Relaxed structures: Fr2TaCl6

In Fr2TaCl6, one Cl atom in 24 was replaced by S or Br. All runs used one cell of 36 atoms, in which the atoms and the lattice relaxed.

Fr2TaCl6 (Fm-3m), relaxed in HSE06:
{"group": "Fm-3m", "cell": {"a": 10.715}, "sites": [["Cl", "24e", 0, 0, 0.2246], ["Fr", "8c", 0.25, 0.25, 0.25], ["Ta", "4a", 0, 0, 0]]}

Fr2TaCl6 (Fm-3m), relaxed in HSE03:
{"group": "Fm-3m", "cell": {"a": 10.719}, "sites": [["Cl", "24e", 0, 0, 0.2246], ["Fr", "8c", 0.25, 0.25, 0.25], ["Ta", "4a", 0, 0, 0]]}

S substituting for Cl in Fr2TaCl6 (Fm-3m), 1 in 24, relaxed in r2SCAN:
{"group": "P4mm", "cell": {"a": 10.531, "c": 10.64}, "sites": [["Cl", "1a", 0, 0, 0.2297], ["Cl", "1a", 0, 0, 0.7757], ["Cl", "1b", 0.5, 0.5, 0.2216], ["Cl", "2c", 0, 0.5, 0.2747], ["Cl", "2c", 0, 0.5, 0.727], ["Cl", "4e", 0, 0.2287, 0.0023], ["Cl", "4e", 0, 0.2708, 0.5004], ["Cl", "4f", 0.2282, 0.5, 0.5015], ["Cl", "4f", 0.2708, 0.5, 0.9998], ["Fr", "4d", 0.2497, 0.2497, 0.7514], ["Fr", "4d", 0.2547, 0.2547, 0.2495], ["S", "1b", 0.5, 0.5, 0.7687], ["Ta", "1a", 0, 0, 0.0033], ["Ta", "1b", 0.5, 0.5, 0.9761], ["Ta", "2c", 0, 0.5, 0.5009]]}

S substituting for Cl in Fr2TaCl6 (Fm-3m), 1 in 24, relaxed in PBEsol:
{"group": "P4mm", "cell": {"a": 10.36, "c": 10.47}, "sites": [["Cl", "1a", 0, 0, 0.2306], ["Cl", "1a", 0, 0, 0.773], ["Cl", "1b", 0.5, 0.5, 0.2225], ["Cl", "2c", 0, 0.5, 0.272], ["Cl", "2c", 0, 0.5, 0.7302], ["Cl", "4e", 0, 0.2314, 0.0015], ["Cl", "4e", 0, 0.2689, 0.5006], ["Cl", "4f", 0.2308, 0.5, 0.5015], ["Cl", "4f", 0.2685, 0.5, 0.001], ["Fr", "4d", 0.251, 0.251, 0.7516], ["Fr", "4d", 0.2543, 0.2543, 0.2495], ["S", "1b", 0.5, 0.5, 0.7652], ["Ta", "1a", 0, 0, 0.0022], ["Ta", "1b", 0.5, 0.5, 0.9767], ["Ta", "2c", 0, 0.5, 0.5011]]}

S substituting for Cl in Fr2TaCl6 (Fm-3m), 1 in 24, relaxed in r2SCAN+SOC:
{"group": "P4mm", "cell": {"a": 10.532, "c": 10.643}, "sites": [["Cl", "1a", 0, 0, 0.2292], ["Cl", "1a", 0, 0, 0.7761], ["Cl", "1b", 0.5, 0.5, 0.2206], ["Cl", "2c", 0, 0.5, 0.2741], ["Cl", "2c", 0, 0.5, 0.7278], ["Cl", "4e", 0, 0.229, 0.0024], ["Cl", "4e", 0, 0.2711, 0.5004], ["Cl", "4f", 0.2286, 0.5, 0.5015], ["Cl", "4f", 0.2712, 0.5, 0], ["Fr", "4d", 0.2497, 0.2497, 0.7513], ["Fr", "4d", 0.2547, 0.2547, 0.2497], ["S", "1b", 0.5, 0.5, 0.7684], ["Ta", "1a", 0, 0, 0.0034], ["Ta", "1b", 0.5, 0.5, 0.9758], ["Ta", "2c", 0, 0.5, 0.5009]]}

S substituting for Cl in Fr2TaCl6 (Fm-3m), 1 in 24, relaxed in HSE06 (doubtful: the cells may differ in a second way, such as a distortion that only some of them made, so their differences needn't come from the stated change):
{"group": "P4mm", "cell": {"a": 10.668, "c": 10.877}, "sites": [["Cl", "1a", 0, 0, 0.2241], ["Cl", "1a", 0, 0, 0.7818], ["Cl", "1b", 0.5, 0.5, 0.2149], ["Cl", "2c", 0, 0.5, 0.278], ["Cl", "2c", 0, 0.5, 0.7238], ["Cl", "4e", 0, 0.2248, 0.0026], ["Cl", "4e", 0, 0.2734, 0.5005], ["Cl", "4f", 0.2241, 0.5, 0.5013], ["Cl", "4f", 0.2753, 0.5, 0], ["Fr", "4d", 0.2476, 0.2476, 0.7502], ["Fr", "4d", 0.2532, 0.2532, 0.2505], ["S", "1b", 0.5, 0.5, 0.7737], ["Ta", "1a", 0, 0, 0.0037], ["Ta", "1b", 0.5, 0.5, 0.9757], ["Ta", "2c", 0, 0.5, 0.5008]]}

S substituting for Cl in Fr2TaCl6 (Fm-3m), 1 in 24, relaxed in HSE03 (doubtful: the cells may differ in a second way, such as a distortion that only some of them made, so their differences needn't come from the stated change):
{"group": "P4mm", "cell": {"a": 10.692, "c": 10.847}, "sites": [["Cl", "1a", 0, 0, 0.2232], ["Cl", "1a", 0, 0, 0.7829], ["Cl", "1b", 0.5, 0.5, 0.2155], ["Cl", "2c", 0, 0.5, 0.2777], ["Cl", "2c", 0, 0.5, 0.7243], ["Cl", "4e", 0, 0.2257, 0.0027], ["Cl", "4e", 0, 0.2739, 0.5006], ["Cl", "4f", 0.2235, 0.5, 0.5014], ["Cl", "4f", 0.2756, 0.5, 0.9998], ["Fr", "4d", 0.2483, 0.2483, 0.7522], ["Fr", "4d", 0.2542, 0.2542, 0.2487], ["S", "1b", 0.5, 0.5, 0.7721], ["Ta", "1a", 0, 0, 0.0041], ["Ta", "1b", 0.5, 0.5, 0.975], ["Ta", "2c", 0, 0.5, 0.5009]]}

Br substituting for Cl in Fr2TaCl6 (Fm-3m), 1 in 24, relaxed in r2SCAN:
{"group": "P4mm", "cell": {"a": 10.589, "c": 10.548}, "sites": [["Br", "1b", 0.5, 0.5, 0.7559], ["Cl", "1a", 0, 0, 0.2307], ["Cl", "1a", 0, 0, 0.773], ["Cl", "1b", 0.5, 0.5, 0.2296], ["Cl", "2c", 0, 0.5, 0.2708], ["Cl", "2c", 0, 0.5, 0.7285], ["Cl", "4e", 0, 0.2279, 0.0018], ["Cl", "4e", 0, 0.2719, 0.4996], ["Cl", "4f", 0.2277, 0.5, 0.4995], ["Cl", "4f", 0.2722, 0.5, 0.0008], ["Fr", "4d", 0.2474, 0.2474, 0.7503], ["Fr", "4d", 0.2504, 0.2504, 0.2505], ["Ta", "1a", 0, 0, 0.0023], ["Ta", "1b", 0.5, 0.5, 0.0004], ["Ta", "2c", 0, 0.5, 0.4996]]}

Br substituting for Cl in Fr2TaCl6 (Fm-3m), 1 in 24, relaxed in PBEsol:
{"group": "P4mm", "cell": {"a": 10.411, "c": 10.379}, "sites": [["Br", "1b", 0.5, 0.5, 0.7544], ["Cl", "1a", 0, 0, 0.2323], ["Cl", "1a", 0, 0, 0.7701], ["Cl", "1b", 0.5, 0.5, 0.2321], ["Cl", "2c", 0, 0.5, 0.2687], ["Cl", "2c", 0, 0.5, 0.7312], ["Cl", "4e", 0, 0.2305, 0.0011], ["Cl", "4e", 0, 0.2694, 0.4999], ["Cl", "4f", 0.2302, 0.5, 0.4997], ["Cl", "4f", 0.2696, 0.5, 0.0008], ["Fr", "4d", 0.2483, 0.2483, 0.7503], ["Fr", "4d", 0.2501, 0.2501, 0.2504], ["Ta", "1a", 0, 0, 0.0014], ["Ta", "1b", 0.5, 0.5, 0.0013], ["Ta", "2c", 0, 0.5, 0.4999]]}

Br substituting for Cl in Fr2TaCl6 (Fm-3m), 1 in 24, relaxed in r2SCAN+SOC:
{"group": "P4mm", "cell": {"a": 10.594, "c": 10.556}, "sites": [["Br", "1b", 0.5, 0.5, 0.7563], ["Cl", "1a", 0, 0, 0.2306], ["Cl", "1a", 0, 0, 0.773], ["Cl", "1b", 0.5, 0.5, 0.2297], ["Cl", "2c", 0, 0.5, 0.2709], ["Cl", "2c", 0, 0.5, 0.7284], ["Cl", "4e", 0, 0.228, 0.0017], ["Cl", "4e", 0, 0.2718, 0.4996], ["Cl", "4f", 0.2278, 0.5, 0.4995], ["Cl", "4f", 0.2721, 0.5, 0.0007], ["Fr", "4d", 0.2475, 0.2475, 0.7503], ["Fr", "4d", 0.2504, 0.2504, 0.2505], ["Ta", "1a", 0, 0, 0.0022], ["Ta", "1b", 0.5, 0.5, 0.0009], ["Ta", "2c", 0, 0.5, 0.4996]]}
